Relaxed structures: Au(001) on KTaO3(110) (cubic perovskite structure)

The metal film is strained to fit the substrate, and the learned potential PET-MAD placed it. DFT then relaxed the substrate's upper half and the film's two nearest planes, with the rest of the film rigid.

The interface (32 Au, 9 K, 27 O and 9 Ta atoms), relaxed in r2SCAN+rVV10:
77
Lattice="-5.6299 0 0 0 -11.9429 0 0 0 27.7621" pbc="T T F"
O -1.664 -9.952 5.5
O -1.664 -5.971 5.5
O -1.664 -1.99 5.5
K -0.127 -7.962 6.348
K -0.127 -3.981 6.348
K -0.127 0 6.348
O -3.111 -7.961 6.815
O -3.111 -3.981 6.815
O -3.111 0 6.815
Ta -2.76 -9.953 6.911
Ta -2.76 -5.972 6.911
Ta -2.76 -1.991 6.911
O -4.484 -9.952 8.116
O -4.484 -5.971 8.116
O -4.484 -1.99 8.116
O -1.571 -9.952 8.311
O -1.571 -5.971 8.311
O -1.571 -1.99 8.311
Ta 0 -9.952 9.638
K -2.815 -7.962 9.638
O 0 -7.962 9.638
Ta 0 -5.971 9.638
K -2.815 -3.981 9.638
O 0 -3.981 9.638
Ta 0 -1.99 9.638
K -2.815 0 9.638
O 0 0 9.638
O -1.604 -1.99 10.934
O -1.574 -9.944 10.974
O -1.574 -5.98 10.974
O -4.436 -9.951 11.136
O -4.436 -5.973 11.136
O -4.448 -1.99 11.138
Ta -2.748 -9.954 12.395
Ta -2.748 -5.969 12.395
Ta -2.75 -1.99 12.381
O -3.039 -7.962 12.477
O -3.035 -3.98 12.452
O -3.035 -0.001 12.452
K -0.061 -7.962 12.755
K -0.039 -3.982 12.757
K -0.039 0.001 12.757
O -1.451 -1.991 13.639
O -1.535 -9.972 13.739
O -1.535 -5.952 13.74
Au -4.214 -1.989 15.678
Au -4.243 -10.935 15.768
Au -4.255 -7.96 15.842
Au -4.244 -4.985 15.768
Au -1.431 -10.992 15.855
Au -1.446 -7.96 15.929
Au -1.433 -4.928 15.855
Au -1.403 -1.988 15.864
Au -2.851 -3.471 17.849
Au -0.018 -3.473 17.85
Au -2.852 -0.507 17.849
Au -0.018 -0.504 17.85
Au -2.858 -9.473 17.884
Au -0.032 -9.472 17.879
Au -2.859 -6.448 17.884
Au -0.032 -6.448 17.879
Au -4.267 -10.946 19.926
Au -1.452 -10.946 19.926
Au -4.267 -7.96 19.926
Au -1.452 -7.96 19.926
Au -4.267 -4.974 19.926
Au -1.452 -4.974 19.926
Au -4.267 -1.989 19.926
Au -1.452 -1.989 19.926
Au -2.859 -9.453 21.976
Au -0.044 -9.453 21.976
Au -2.859 -6.467 21.976
Au -0.044 -6.467 21.976
Au -2.859 -3.482 21.976
Au -0.044 -3.482 21.976
Au -2.859 -0.496 21.976
Au -0.044 -0.496 21.976

The substrate's slab alone (9 K, 27 O and 9 Ta atoms), relaxed in r2SCAN+rVV10:
45
Lattice="-5.6299 0 0 0 -11.9429 0 0 0 27.7621" pbc="T T F"
O -1.664 -9.952 5.5
O -1.664 -5.971 5.5
O -1.664 -1.99 5.5
K -0.127 -7.962 6.349
K -0.127 -3.981 6.349
K -0.127 0 6.349
O -3.111 -7.961 6.815
O -3.111 -3.981 6.815
O -3.111 0 6.815
Ta -2.76 -9.953 6.911
Ta -2.76 -5.972 6.911
Ta -2.76 -1.991 6.911
O -4.484 -9.952 8.116
O -4.484 -5.971 8.116
O -4.484 -1.99 8.116
O -1.571 -9.952 8.311
O -1.571 -5.971 8.311
O -1.571 -1.99 8.311
Ta 0 -9.952 9.638
K -2.815 -7.962 9.638
O 0 -7.962 9.638
Ta 0 -5.971 9.638
K -2.815 -3.981 9.638
O 0 -3.981 9.638
Ta 0 -1.99 9.638
K -2.815 0 9.638
O 0 0 9.638
O -1.574 -9.952 10.961
O -1.574 -5.971 10.961
O -1.574 -1.99 10.961
O -4.489 -9.952 11.164
O -4.489 -5.971 11.164
O -4.489 -1.99 11.164
Ta -2.761 -9.952 12.362
Ta -2.761 -5.971 12.362
Ta -2.761 -1.99 12.362
O -3.111 -7.962 12.457
O -3.111 -3.981 12.457
O -3.111 0 12.457
K -0.128 -7.961 12.93
K -0.128 -3.98 12.93
K -0.128 0 12.93
O -1.669 -9.952 13.775
O -1.669 -5.971 13.775
O -1.669 -1.99 13.775

The strained film alone (32 Au atoms), relaxed in r2SCAN+rVV10:
32
Lattice="-5.6299 0 0 0 -11.9429 0 0 0 27.7621" pbc="T T F"
Au -3.458 -10.954 15.854
Au -0.643 -10.954 15.854
Au -3.458 -7.968 15.854
Au -0.643 -7.968 15.854
Au -3.458 -4.982 15.854
Au -0.643 -4.982 15.854
Au -3.458 -1.997 15.854
Au -0.643 -1.997 15.854
Au -4.864 -9.458 17.882
Au -2.049 -9.458 17.882
Au -4.864 -6.472 17.882
Au -2.049 -6.472 17.882
Au -4.864 -3.486 17.882
Au -2.049 -3.486 17.882
Au -4.864 -0.501 17.882
Au -2.049 -0.501 17.882
Au -3.452 -10.945 19.93
Au -0.637 -10.945 19.93
Au -3.452 -7.959 19.93
Au -0.637 -7.959 19.93
Au -3.452 -4.974 19.93
Au -0.637 -4.974 19.93
Au -3.452 -1.988 19.93
Au -0.637 -1.988 19.93
Au -4.86 -9.452 21.981
Au -2.045 -9.452 21.981
Au -4.86 -6.467 21.981
Au -2.045 -6.467 21.981
Au -4.86 -3.481 21.981
Au -2.045 -3.481 21.981
Au -4.86 -0.495 21.981
Au -2.045 -0.495 21.981
